Relaxed point defects in LiHf2N3 (P-3m1)

Each is one defect in a periodic cell, named by the atoms that it adds and removes. Nearby atoms may have rearranged, and its site needn't be the most stable one. Unless it was free, the lattice is the bulk crystal's, which may come from another functional.

One N vacancy (Hf24Li12N35), relaxed in r2SCAN:
71
Lattice="6.4289 0 -7.7424 -3.2145 5.5676 -7.7424 0 0 23.2272" pbc="T T T"
N 3.213 5.558 -11.628
Hf 3.214 3.718 -10.202
N 1.611 4.666 -9.213
Li 4.828 2.757 -7.742
Li 3.202 5.397 -7.683
N 4.824 0.929 -6.288
N 0 3.709 -6.279
N 3.204 3.722 -6.298
Hf 3.218 1.861 -5.309
Hf -1.614 4.64 -5.309
Hf 1.601 4.639 -5.29
N 3.235 0.014 -3.872
N 1.603 2.79 -3.866
N 4.814 2.79 -3.885
Hf 4.77 0.9 -2.517
Hf 3.221 3.709 -2.46
Hf 1.6 0.924 -2.443
Hf 0.007 3.707 -2.443
N 3.239 1.847 -1.47
N 0 1.856 -1.452
N 1.611 4.638 -1.465
N -1.612 4.665 -1.47
Li 0.02 0.019 0.001
Li 3.256 0.022 -0.009
Li 1.581 2.792 0.001
Li 4.68 2.879 0.059
N 3.229 3.716 1.444
N 1.605 0.929 1.454
N 4.818 0.925 1.453
N 0 3.709 1.454
Hf 3.209 1.858 2.443
Hf -1.606 4.634 2.443
Hf 1.61 4.634 2.433
Hf 0 1.856 2.451
N 3.192 0.011 3.871
N 6.423 0.004 3.873
N 1.616 2.788 3.857
N 0.001 5.543 3.871
Hf 1.657 0.898 5.225
Hf 0.001 3.77 5.225
Hf 4.832 0.925 5.297
Hf 3.209 3.708 5.283
N 3.19 1.846 6.272
N -1.586 4.623 6.272
N 1.588 4.622 6.272
Li 3.174 0.025 7.734
Li -0.002 5.52 7.734
Li 6.415 0.017 7.753
Li 1.761 2.859 7.802
N 1.611 0.926 9.196
N 4.824 0.929 9.206
N 0 3.716 9.196
N 3.211 3.697 9.187
Hf 0 1.856 10.172
Hf 3.218 1.85 10.195
Hf -1.604 4.646 10.195
Hf 1.612 4.644 10.185
N -1.6 2.787 11.616
N 1.606 2.776 11.616
N 4.818 2.777 11.619
Hf 1.605 0.938 13.039
Hf 4.822 0.936 13.042
Hf -0.007 3.704 13.039
N 0 1.856 14.034
N 3.214 1.86 14.02
N -1.61 4.638 14.02
Li -1.586 2.788 15.495
Li 1.6 2.763 15.495
N 1.605 0.93 16.948
Hf 0 1.856 17.94
N 0.008 0.001 19.361
